Relaxed point defects in HfTa5C6 (C2/m)

Each is one defect in a periodic cell, named by the atoms that it adds and removes. Nearby atoms may have rearranged, and its site needn't be the most stable one. Unless it was free, the lattice is the bulk crystal's, which may come from another functional.

One C vacancy (C35Hf6Ta30), relaxed in r2SCAN:
71
Lattice="3.6699 0 -10.3605 10.0776 -4.76 -5.1735 -20.1552 0 10.347" pbc="T T T"
Ta 3.684 -3.153 -10.364
Ta 6.407 -1.588 -10.348
C 1.819 0 -9.06
C 1.853 -3.154 -9.045
C 7.342 -3.16 -9.043
C 4.587 -1.6 -9.038
Ta -0.007 -3.185 -7.768
Ta 5.476 -3.157 -7.751
Ta 2.714 -1.635 -7.809
Ta 0.019 0 -7.784
C -1.844 -3.157 -6.495
C 3.661 -3.149 -6.492
C 0.909 -1.597 -6.505
C -1.812 0 -6.489
Ta -3.67 -3.172 -5.175
Ta 7.338 -3.176 -5.187
Ta 1.857 -3.145 -5.195
Ta -6.394 -1.607 -5.191
Ta -0.889 -1.59 -5.19
Hf -3.658 0 -5.173
Hf 1.815 0 -5.16
Ta 4.616 -1.646 -5.13
C -5.491 -3.16 -3.864
C 0.01 -3.16 -3.864
C 5.501 -3.153 -3.867
C -8.225 -1.606 -3.871
C -2.736 -1.6 -3.87
C 2.758 -1.603 -3.87
C -5.505 0 -3.882
C 0.003 0 -3.904
Ta -1.854 -3.179 -2.584
Ta 3.648 -3.166 -2.584
Ta -7.364 -3.125 -2.636
Ta -10.084 -1.575 -2.595
Ta -4.601 -1.603 -2.578
Ta 0.925 -1.578 -2.597
Ta -7.31 0 -2.581
Ta -1.816 0 -2.599
C -9.169 -3.163 -1.331
C -3.673 -3.164 -1.31
C 1.825 -3.163 -1.314
C -11.921 -1.603 -1.321
C -6.417 -1.611 -1.318
C -0.918 -1.6 -1.32
C -9.144 0 -1.296
C -3.639 0 -1.32
Ta -10.967 -3.17 -0.016
Ta -5.461 -3.114 0.043
Ta -8.221 -1.615 -0.022
Ta -2.739 -1.584 -0.014
Hf -16.487 0 0.013
Hf -11.003 0 -0.004
Hf -5.505 0 -0.014
C -7.32 -3.157 1.303
C -10.068 -1.6 1.309
C -4.577 -1.607 1.306
C -12.857 0 1.304
C -7.358 0 1.291
Ta -14.616 0 2.542
Ta -9.152 -3.182 2.577
Ta -11.932 -1.581 2.59
Ta -6.43 -1.594 2.59
Ta -9.167 0 2.567
C -10.996 -3.161 3.854
C -13.751 -1.596 3.864
C -8.253 -1.597 3.859
C -10.968 0 3.877
Hf -12.835 0 5.18
C -14.677 0 6.467
Ta -16.493 0 7.721
C -18.306 0 9.049
